Relaxed crystal structures

Zn3SeS2 (Imm2), relaxed in HSE06:
{"group": "Imm2", "cell": {"a": 3.9, "b": 11.706, "c": 5.511}, "sites": [["Zn", "2a", 0, 0, 0], ["Zn", "4d", 0, 0.3275, 0.0241], ["Se", "2b", 0, 0.5, 0.7678], ["S", "4d", 0, 0.1679, 0.7655]]}

Zn3SeS2 (Pmn21), relaxed in HSE06:
{"group": "Pmn2_1", "cell": {"a": 3.902, "b": 11.718, "c": 5.505}, "sites": [["Zn", "2a", 0, 0.0912, 0], ["Zn", "2a", 0, 0.741, 0.0228], ["Zn", "2a", 0, 0.4184, 0.0222], ["Se", "2a", 0, 0.9126, 0.7657], ["S", "2a", 0, 0.2577, 0.7646], ["S", "2a", 0, 0.5803, 0.7664]]}

CaZn2Se3 (Cmc21), relaxed in PBE:
{"group": "Cmc2_1", "cell": {"a": 12.915, "b": 7.495, "c": 6.683}, "sites": [["Ca", "4a", 0, 0.3189, 0], ["Zn", "8b", 0.1715, 0.8356, 0.0219], ["Se", "8b", 0.1877, 0.8563, 0.3899], ["Se", "4a", 0, 0.3018, 0.4361]]}

CaZn4Se4S (Imm2), relaxed in HSE06:
{"group": "Imm2", "cell": {"a": 3.992, "b": 20.404, "c": 5.868}, "sites": [["Ca", "2b", 0, 0.5, 0.415], ["S", "2b", 0, 0.5, 0.8683], ["Zn", "4d", 0, 0.3964, 0.0197], ["Zn", "4d", 0, 0.2007, 0.0356], ["Se", "4d", 0, 0.1037, 0.7912], ["Se", "4d", 0, 0.2987, 0.784]]}

Zn2SeS (Cmmm), relaxed in HSE06:
{"group": "Cmmm", "cell": {"a": 9.718, "b": 9.427, "c": 3.952}, "sites": [["Se", "4g", 0.1875, 0, 0], ["Zn", "4i", 0, 0.1821, 0], ["Zn", "4h", 0.3328, 0, 0.5], ["S", "4j", 0, 0.315, 0.5]]}

Zn5SeS4 (Imm2), relaxed in HSE06:
{"group": "Imm2", "cell": {"a": 3.875, "b": 19.386, "c": 5.478}, "sites": [["Zn", "2a", 0, 0, 0], ["Zn", "4d", 0, 0.3956, 0.0242], ["Zn", "4d", 0, 0.1999, 0.0238], ["Se", "2b", 0, 0.5, 0.7702], ["S", "4d", 0, 0.1022, 0.7688], ["S", "4d", 0, 0.2982, 0.7698]]}

Zn3SeS2 (Cmc21), relaxed in HSE06:
{"group": "Cmc2_1", "cell": {"a": 3.896, "b": 20.271, "c": 6.382}, "sites": [["Zn", "4a", 0, 0.1063, 0.0035], ["Zn", "4a", 0, 0.4451, 0.002], ["Zn", "4a", 0, 0.7823, 0.9858], ["S", "4a", 0, 0.1075, 0.3735], ["S", "4a", 0, 0.4458, 0.374], ["Se", "4a", 0, 0.7799, 0.3688]]}
